Relaxed surfaces of BeMg15Si16As32 (P-4)

Miller indices refer to the conventional cell with roughly a = 11.7 Å, c = 10.7 Å. A slab's termination, or an adsorbate's site, needn't be the most stable one. Unless it was free, the lattice is the bulk crystal's, which may come from another functional.

A (110) slab (64 As, 2 Be, 30 Mg and 32 Si atoms), relaxed in r2SCAN with the first 56 atoms held:
128
Lattice="10.7456 0 0 0 16.5964 0 0 0 29.2282" pbc="T T F"
Mg 0 0 11.473
Si 5.373 0 11.473
Mg 5.359 4.131 11.481
Si 0.02 4.246 11.475
Be 0 8.298 11.473
Si 5.373 8.298 11.473
Si 0.02 12.351 11.471
Mg 5.359 12.466 11.466
As 4.005 1.912 11.624
As 9.513 6.281 11.609
As 4.044 10.23 11.608
As 9.427 14.3 11.627
As 1.344 4.018 13.411
As 6.701 8.164 13.405
As 1.361 12.283 13.391
As 6.741 16.446 13.385
Mg 8.079 2.079 13.538
Mg 2.677 6.25 13.547
Si 8.083 6.268 13.512
As 1.232 8.434 13.491
Si 2.663 10.337 13.503
Mg 8.069 10.373 13.522
Si 8.071 14.508 13.55
Si 2.674 2.076 13.562
Mg 2.666 14.531 13.552
As 6.751 4.312 13.675
As 6.7 12.599 13.696
As 1.319 0.154 13.77
As 4.046 2.223 15.47
As 9.385 6.381 15.458
Si 10.726 8.3 15.526
As 3.995 10.5 15.46
As 9.402 14.659 15.491
Si 5.408 4.149 15.622
Mg 10.724 4.149 15.622
Mg 5.387 8.306 15.641
Mg 0.021 12.447 15.622
Si 5.337 12.447 15.622
Mg 5.387 16.589 15.604
Si 10.726 16.595 15.719
As 9.385 1.918 15.786
As 4.046 6.075 15.774
As 9.402 10.236 15.753
As 3.995 14.395 15.785
As 1.319 8.144 17.475
As 6.7 12.295 17.549
As 6.751 3.986 17.57
Mg 2.677 2.049 17.697
Si 8.083 2.03 17.732
Si 2.674 6.222 17.683
Mg 8.079 6.219 17.706
Mg 2.666 10.363 17.692
Si 8.071 10.387 17.695
Mg 8.069 14.522 17.723
Si 2.663 14.557 17.741
As 1.232 16.461 17.754
As 3.888 2.237 6.87
As 9.338 6.373 6.856
As 3.865 10.496 6.883
As 9.234 14.652 6.85
As 9.182 1.832 7.306
As 3.746 6.017 7.347
As 9.183 10.097 7.325
As 3.854 14.254 7.342
Mg 5.074 0.026 7.618
Mg 10.466 4.15 7.625
Mg 5.062 8.31 7.609
Mg 10.405 12.449 7.618
Si 4.891 3.998 7.791
Si 4.939 12.211 7.812
Si 10.278 16.393 7.755
Si 10.299 8.103 7.859
As 6.745 4.086 9.196
As 6.789 12.319 9.219
As 1.362 16.491 9.18
Mg 2.766 2.126 9.29
Mg 8.191 6.295 9.303
Mg 2.735 10.378 9.306
Mg 8.155 14.577 9.304
Si 8.061 2.113 9.356
Si 2.653 6.272 9.426
Si 8.099 10.327 9.396
Si 2.678 14.519 9.359
As 1.242 8.198 9.5
As 6.746 0.162 9.576
As 1.382 4.306 9.588
As 6.724 8.425 9.563
As 1.353 12.573 9.555
As 9.407 2.302 11.303
As 4.036 6.368 11.334
As 9.505 10.318 11.331
As 4 14.682 11.316
As 1.333 4.281 17.85
As 6.683 0.138 17.862
As 6.727 8.452 17.875
As 1.346 12.613 17.866
As 9.519 2.015 19.595
As 4.037 6.379 19.595
As 9.431 10.581 19.583
As 4.06 14.66 19.625
Be 0.019 0.035 19.745
Si 5.373 0.007 19.827
Si 0.013 4.051 19.805
Si 5.377 8.312 19.818
Mg 0.055 8.351 19.819
Si 0.002 12.533 19.802
Mg 5.466 4.21 19.89
Mg 5.49 12.507 19.912
As 9.518 14.593 19.945
As 4.065 1.981 19.997
As 9.457 6.046 19.968
As 4.058 10.285 19.983
Si 2.17 1.859 21.303
Si 7.635 5.994 21.396
Si 2.206 10.175 21.38
Si 7.687 14.393 21.379
Mg 2.224 14.556 21.416
Mg 2.343 6.246 21.525
Mg 7.841 2.039 21.561
Mg 7.805 10.376 21.567
As 1.15 3.889 21.85
As 6.532 8.032 21.849
As 0.895 0.118 21.899
As 1.094 12.199 21.855
As 6.506 16.362 21.871
As 6.627 4.237 22.303
As 1.143 8.434 22.264
As 6.694 12.62 22.29

A (110) slab (64 As, 2 Be, 30 Mg and 32 Si atoms), relaxed in r2SCAN with the first 56 atoms held:
128
Lattice="10.7456 0 0 0 16.5964 0 0 0 29.158" pbc="T T F"
Mg 2.677 2.049 11.472
Si 8.083 2.03 11.507
Si 2.674 6.222 11.458
Mg 8.079 6.219 11.481
Mg 2.666 10.363 11.467
Si 8.071 10.387 11.47
Mg 8.069 14.522 11.497
Si 2.663 14.557 11.516
As 1.232 16.461 11.528
As 6.701 0.134 11.614
As 1.344 4.28 11.608
As 6.741 8.449 11.634
As 1.361 12.611 11.628
As 9.513 2.018 13.411
As 4.005 6.386 13.395
As 9.427 10.595 13.392
As 4.044 14.665 13.412
Be 0 0 13.546
Si 5.373 0 13.546
Si 0.02 4.053 13.544
Mg 5.359 4.167 13.538
Mg 0 8.298 13.546
Si 5.373 8.298 13.546
Si 0.02 12.544 13.548
Mg 5.359 12.429 13.554
As 4.044 1.931 13.68
As 9.427 6.001 13.7
As 4.005 10.21 13.697
As 9.513 14.579 13.681
As 1.361 3.985 15.464
As 6.741 8.148 15.458
As 1.344 12.316 15.484
As 6.701 16.462 15.477
As 1.232 0.135 15.564
Si 2.663 2.039 15.576
Mg 8.069 2.074 15.595
Mg 2.666 6.233 15.625
Si 8.071 6.21 15.622
Si 2.674 10.375 15.634
Mg 8.079 10.377 15.611
Mg 2.677 14.548 15.62
Si 8.083 14.566 15.585
As 6.751 12.61 15.747
As 6.7 4.301 15.769
As 1.319 8.452 15.843
As 3.995 2.201 17.532
As 4.046 10.521 17.543
As 9.385 14.679 17.531
Si 10.726 0.002 17.599
As 9.402 6.361 17.564
Mg 5.387 0.008 17.713
Mg 0.021 4.149 17.695
Si 5.337 4.149 17.695
Mg 5.387 8.291 17.677
Si 5.408 12.447 17.695
Mg 10.724 12.447 17.695
As 1.19 12.308 6.849
As 6.579 16.473 6.836
As 1.2 4.005 6.861
As 6.541 8.169 6.852
As 6.489 4.396 7.328
As 1.148 8.541 7.307
As 6.466 12.731 7.336
As 1.126 0.242 7.451
Mg 7.755 2.066 7.605
Mg 2.4 6.199 7.609
Mg 7.698 10.38 7.617
Mg 2.365 14.497 7.625
Si 2.239 2.282 7.802
Si 7.592 6.431 7.756
Si 2.241 10.576 7.763
Si 7.612 14.742 7.772
As 4.073 2.161 9.206
As 9.422 6.321 9.172
As 4.062 10.48 9.198
As 9.426 14.612 9.212
Mg 0.073 4.083 9.288
Mg 5.469 8.243 9.305
Si 10.734 8.291 9.335
Mg 0.095 12.391 9.295
Mg 5.473 16.533 9.274
Si 5.398 4.123 9.392
Si 5.352 12.469 9.389
As 9.406 10.231 9.546
Si 10.726 16.584 9.486
As 9.396 1.918 9.584
As 4.062 6.063 9.578
As 4.011 14.408 9.592
As 6.745 3.983 11.346
As 1.308 8.141 11.294
As 6.701 12.3 11.329
Si 10.695 8.326 17.733
As 9.385 1.937 17.847
As 3.989 6.092 17.862
As 9.34 10.234 17.856
As 4.041 14.377 17.853
As 1.325 16.436 19.52
As 6.697 4.008 19.604
As 6.731 12.286 19.636
As 1.256 8.172 19.697
Si 8.066 2.1 19.818
Si 2.658 6.244 19.828
Si 8.04 10.32 19.82
Si 2.686 14.517 19.786
Mg 2.756 1.989 19.871
Mg 8.105 6.198 19.862
Mg 2.797 10.278 19.896
As 1.428 12.51 19.927
Mg 8.158 14.437 19.871
As 6.784 0.105 20.019
As 1.404 4.25 19.974
As 6.684 8.39 19.968
Be 10.413 8.225 21.245
Si 4.922 0.218 21.408
Si 10.326 4.476 21.357
Si 4.899 8.513 21.434
Si 10.357 12.48 21.353
Mg 10.357 16.557 21.489
Mg 5.01 4.154 21.551
Mg 5.015 12.455 21.557
As 9.381 10.323 21.755
As 3.784 14.8 21.843
As 9.198 2.437 21.854
As 3.785 6.491 21.873
As 9.433 6.385 22.156
As 3.857 1.946 22.308
As 9.292 14.225 22.263
As 3.878 10.254 22.354

A (101) slab (64 As, 2 Be, 30 Mg and 32 Si atoms), relaxed in r2SCAN with the first 61 atoms held:
128
Lattice="11.7355 0 0 0 15.9119 0 0 0 28.5148" pbc="T T F"
As 10.405 9.212 11.201
As 4.397 9.386 11.192
Mg 5.878 3.29 11.337
Mg 11.717 3.299 11.315
As 4.174 5.259 11.303
As 10.213 5.443 11.31
Mg 5.868 7.242 11.304
Be 0 7.257 11.32
Si 0.006 11.177 11.341
Si 5.876 11.218 11.318
As 4.622 13.213 11.296
As 10.473 13.181 11.311
Si 0 15.189 11.294
Si 5.868 15.213 11.32
As 4.409 1.143 11.488
As 10.266 1.122 11.452
As 1.47 15.184 13.146
Si 2.864 5.129 13.242
As 7.326 15.218 13.17
Si 2.923 1.117 13.316
Si 8.813 1.129 13.305
As 1.656 3.107 13.298
As 7.601 3.156 13.287
Si 8.869 5.157 13.269
As 1.331 6.966 13.257
Mg 2.915 9.051 13.306
Mg 8.82 9.078 13.282
As 1.271 11.065 13.317
As 7.122 11.073 13.311
Mg 2.952 13.045 13.286
Mg 8.794 13.072 13.299
As 7.339 6.942 13.43
As 4.352 5.098 15.085
As 10.274 5.097 15.142
Si 11.729 6.933 15.227
As 4.135 0.921 15.333
As 10.079 0.937 15.285
Mg 0 2.943 15.298
Mg 5.868 2.929 15.283
Si 5.859 6.907 15.266
As 4.613 8.905 15.296
As 10.465 8.911 15.289
Si 0 10.885 15.283
Si 5.868 10.909 15.309
Mg 0.018 14.856 15.302
Mg 5.858 14.879 15.295
As 4.375 12.747 15.447
As 10.275 12.719 15.404
As 1.461 10.845 17.12
Mg 2.937 4.737 17.242
As 1.262 6.727 17.221
As 7.36 10.885 17.151
Si 2.867 0.727 17.325
Si 8.871 0.703 17.295
Mg 8.798 4.722 17.256
As 7.113 6.709 17.251
Mg 2.941 8.717 17.287
Mg 8.783 8.706 17.259
Si 2.877 12.711 17.286
Si 8.858 12.72 17.277
As 7.562 14.672 17.254
As 4.333 13.773 6.929
As 10.161 13.789 6.918
As 4.59 1.637 7.143
As 10.432 1.613 7.07
As 9.79 9.572 7.121
As 3.808 9.536 7.168
As 10.107 5.35 7.339
As 4.212 5.377 7.418
Mg 11.318 11.542 7.713
Mg 11.347 7.648 7.774
Mg 5.46 7.67 7.751
Mg 5.412 11.479 7.764
Si 5.443 15.475 7.815
Si 11.294 15.479 7.786
Si 11.389 3.529 7.939
Si 5.526 3.568 8.028
Mg 8.866 1.417 9.233
As 1.536 3.552 9.196
As 7.458 3.597 9.229
Mg 2.997 13.389 9.213
Mg 8.862 13.371 9.22
Mg 3.001 1.42 9.279
Si 8.851 5.54 9.336
As 7.54 7.461 9.307
Si 2.941 9.395 9.297
Si 8.949 9.377 9.251
As 1.281 15.396 9.338
Si 2.859 5.52 9.363
As 7.16 15.392 9.366
As 1.514 7.444 9.541
As 7.407 11.204 9.489
As 1.488 11.261 9.494
As 7.348 2.527 17.43
As 1.528 14.669 17.406
As 1.436 2.596 17.451
As 10.41 0.576 19.146
As 4.382 0.702 19.17
As 4.608 4.495 19.247
Si 11.734 6.455 19.215
As 4.169 12.506 19.246
As 10.27 12.716 19.176
Be 0.017 14.584 19.186
As 10.448 4.495 19.259
Si 5.86 6.471 19.254
As 10.386 8.417 19.343
Mg 0.057 10.618 19.343
Si 0.072 2.517 19.408
Si 5.954 2.516 19.381
As 4.506 8.429 19.403
Mg 5.939 10.604 19.354
Mg 5.934 14.507 19.356
Si 2.602 8.442 20.632
Si 8.498 8.471 20.586
Si 2.364 12.395 20.692
Si 8.508 12.519 20.702
Mg 2.305 0.341 20.771
Mg 2.561 4.268 20.844
Mg 8.438 0.414 20.888
Mg 8.405 4.344 20.866
As 1.323 6.594 21.164
As 7.188 6.668 21.203
As 0.955 14.029 21.281
As 7.637 10.451 21.399
As 0.957 2.389 21.522
As 6.884 2.377 21.476
As 1.618 10.346 21.516
As 7.268 14.093 21.637

A (100) slab (32 As, 1 Be, 15 Mg and 16 Si atoms), relaxed in r2SCAN with the first 24 atoms held:
64
Lattice="10.7456 0 0 0 11.7355 0 0 0 26.1121" pbc="T T F"
Mg 5.387 2.941 11.591
Si 2.674 5.859 11.62
Mg 8.079 5.878 11.606
Mg 5.359 8.783 11.602
Mg 8.069 11.717 11.628
Si 10.726 2.864 11.676
Si 0.02 8.869 11.679
Si 2.663 11.729 11.666
As 1.344 7.339 12.887
As 1.232 1.331 13.021
As 9.385 4.174 13.081
As 4.046 4.613 13.073
As 4.044 10.465 13.082
As 9.513 10.213 13.212
As 6.701 1.461 13.272
As 6.751 7.36 13.281
Be 0 0 14.543
Si 5.373 0 14.543
Mg 2.677 2.915 14.525
Si 8.083 2.877 14.537
Si 5.408 5.868 14.543
Mg 10.724 5.868 14.543
Si 8.083 8.858 14.549
Mg 2.677 8.82 14.561
As 8.815 4.866 7.109
As 3.487 11.142 7.056
As 7.143 6.761 7.193
As 6.491 1.722 7.268
Si 5.201 0.079 8.49
Mg 4.815 3.197 8.541
Si 8.057 3.081 8.554
Mg 1.661 0.589 8.698
Mg 3.278 9.344 8.842
Mg 10.505 5.424 9.002
Si 7.578 8.189 9.178
Si 6.038 6.434 9.316
As 6.587 10.271 9.813
As 9.634 1.67 9.869
As 3.874 7.097 9.959
As 6.714 4.332 10.057
As 3.957 1.301 10.17
As 9.596 7.533 10.166
As 1.361 10.27 10.346
As 1.543 4.179 10.394
As 9.471 1.499 15.847
As 6.765 4.363 15.831
As 1.224 10.41 15.804
As 6.548 10.145 15.861
As 4.11 7.171 16.026
As 4.055 1.281 16.063
As 9.187 7.587 16.272
As 1.379 4.399 16.413
Si 0.446 2.416 17.099
Mg 8.53 11.196 17.136
Si 2.726 11.476 17.284
Mg 4.945 3.332 17.386
Si 0.138 9.007 17.379
Mg 6.445 6.42 17.461
Si 2.919 5.918 17.667
Mg 3.556 9.081 17.901
As 1.581 7.601 18.736
As 1.133 0.849 18.769
As 10.234 10.697 19.017
As 4.619 5.208 19.099

A (112) slab (96 As, 3 Be, 45 Mg and 48 Si atoms), relaxed in r2SCAN with the first 64 atoms held:
192
Lattice="16.5964 0 0 0 19.7714 0 0 0 26.9492" pbc="T T F"
As 10.236 1.737 11.716
As 1.918 1.755 11.684
As 6.097 11.631 11.67
As 14.374 11.649 11.719
Si 2.039 8.991 11.792
Mg 6.233 9.034 11.768
Si 10.375 9.046 11.77
Mg 14.548 9.036 11.78
As 2.201 11.357 11.847
Mg 2.079 18.93 11.81
Si 6.268 18.91 11.827
Mg 10.373 18.911 11.81
Si 14.508 18.936 11.797
As 6.381 1.48 11.862
As 14.659 1.517 11.859
As 10.521 11.394 11.884
Si 16.595 2.428 12.846
As 16.461 4.816 12.791
As 4.28 4.944 12.841
As 12.611 4.97 12.845
As 8.433 14.826 12.825
As 0.151 14.864 12.848
Mg 4.149 2.346 12.898
Mg 12.447 2.369 12.933
Si 4.149 12.224 12.886
Mg 8.291 12.235 12.937
Mg 0.008 12.266 12.917
Si 12.447 12.262 12.945
Si 8.3 2.266 12.951
As 8.144 4.629 13.016
As 3.997 14.581 12.982
As 12.285 14.627 13.014
As 10.21 8.143 13.94
Si 6.222 5.54 14.04
Mg 10.363 5.544 14.028
Mg 2.049 5.554 14.035
Si 14.557 5.583 13.999
As 1.931 8.151 13.982
Mg 6.224 15.471 14.037
Si 10.328 15.487 14.043
As 14.3 18.058 13.98
As 6.386 7.89 14.104
As 14.665 7.925 14.128
Si 2.088 15.45 14.054
Mg 14.517 15.463 14.055
As 2.297 17.8 14.147
As 6.281 18.09 14.062
As 10.316 17.862 14.209
As 0.154 1.519 15.029
As 8.434 1.238 15.108
As 4.301 11.347 15.076
As 12.61 11.357 15.131
As 4.018 1.231 15.245
Mg 4.167 8.746 15.163
Si 0 8.76 15.17
Si 8.298 8.76 15.17
Mg 12.429 8.759 15.154
As 16.462 11.103 15.236
Mg 0 18.646 15.17
Be 8.298 18.646 15.17
Si 4.246 18.658 15.186
Si 12.351 18.655 15.188
As 12.283 1.224 15.27
As 8.148 11.109 15.279
As 7.603 8.172 6.713
As 13.62 18.471 6.714
As 10.061 8.8 6.827
As 11.106 18.194 6.817
As 5.331 18.55 6.774
As 2.821 18.252 6.87
As 15.14 8.526 7.051
As 2.266 9.738 7.316
Si 9.689 16.662 7.826
Mg 11.252 6.767 7.914
Si 13.966 6.785 7.9
As 4.295 11.709 7.853
Si 1.419 16.702 7.86
As 0.248 2.149 7.968
As 8.605 2.171 7.993
As 12.593 12.103 8.004
Si 6.164 6.941 8.057
Mg 6.886 16.871 8.071
Mg 15.188 16.858 8.069
Mg 4.74 9.149 8.164
Mg 12.869 9.581 8.25
As 8.081 11.727 8.245
As 12.296 1.897 8.305
As 3.952 1.952 8.319
As 16.333 11.798 8.413
Mg 0.847 19.512 8.431
Mg 9.206 19.513 8.395
Si 0.17 9.543 8.511
Si 8.544 9.466 8.498
Si 12.624 19.425 8.555
Si 4.318 19.479 8.626
Mg 2.159 7.461 8.748
Mg 2.104 12.33 9.331
Mg 6.423 2.383 9.363
Mg 14.69 2.541 9.373
As 5.995 5.149 9.443
Si 6.134 12.298 9.421
Mg 10.437 12.359 9.38
As 1.937 15.104 9.433
As 10.217 15.109 9.431
Si 1.946 2.613 9.454
Si 10.345 2.562 9.472
Si 14.341 12.434 9.465
As 6.326 14.733 9.484
As 10.638 4.93 9.602
As 14.659 5.328 9.594
As 14.673 14.816 9.57
As 2.015 5.028 9.681
As 8.096 17.995 10.52
Mg 8.374 5.751 10.636
As 0.165 8.234 10.579
As 12.304 8.175 10.588
As 8.451 8.396 10.588
Si 8.244 15.584 10.637
Mg 4.197 15.695 10.624
Mg 12.489 15.691 10.634
As 16.407 18.037 10.57
As 12.578 18.31 10.618
Be 0.052 5.812 10.702
Si 4.043 5.776 10.697
Si 12.567 5.798 10.693
As 3.989 8.149 10.67
Si 16.579 15.635 10.671
As 4.303 18.315 10.671
As 14.481 4.621 16.112
As 10.264 14.499 16.12
As 6.168 4.643 16.175
As 1.988 14.513 16.156
Mg 6.259 2.021 16.334
Mg 14.541 2.024 16.314
Si 2.078 2.128 16.263
Si 10.337 2.08 16.295
Mg 2.073 11.924 16.34
Si 6.206 12.018 16.3
Si 14.56 11.996 16.289
As 10.581 4.44 16.44
Mg 10.401 11.905 16.359
As 14.714 14.33 16.414
As 2.311 4.463 16.451
As 6.415 14.366 16.457
As 8.086 17.588 17.212
Si 12.647 5.244 17.431
As 0.132 7.86 17.351
As 8.465 7.932 17.388
Si 0.118 15.076 17.428
Si 8.462 15.222 17.389
Mg 12.435 15.171 17.408
As 4.343 17.764 17.369
As 12.584 17.755 17.36
Mg 0.021 5.269 17.458
Si 4.331 5.277 17.482
Mg 8.332 5.327 17.483
As 3.919 7.617 17.496
As 12.251 7.587 17.466
Mg 4.128 15.169 17.489
As 16.401 17.422 17.501
Mg 2.006 18.512 18.132
Mg 10.255 18.549 18.109
Mg 6.121 8.658 18.194
Mg 14.438 8.666 18.197
As 1.75 1.307 18.51
As 10.042 1.331 18.578
As 5.848 11.235 18.567
As 14.437 11.263 18.581
As 6.158 0.709 18.732
As 14.458 0.688 18.692
As 1.855 10.633 18.742
As 10.449 10.645 18.759
Si 14.472 18.042 18.835
Si 6.283 18.056 18.757
Si 1.972 8.194 18.854
Si 10.365 8.206 18.852
Si 16.172 2.112 19.018
Be 0.062 11.984 19.01
Si 3.632 12.034 19.034
Si 12.177 12.093 19.049
Si 7.863 2.144 19.06
Mg 4.106 2.244 19.222
Mg 12.418 2.233 19.23
Mg 8.299 12.159 19.172
As 0.604 14.043 19.536
As 9.112 14.551 19.617
As 15.737 4.242 19.731
As 7.417 4.279 19.748
As 4.951 4.598 19.707
As 13.278 4.587 19.662
As 3.081 14.129 19.728
As 11.601 14.222 19.717
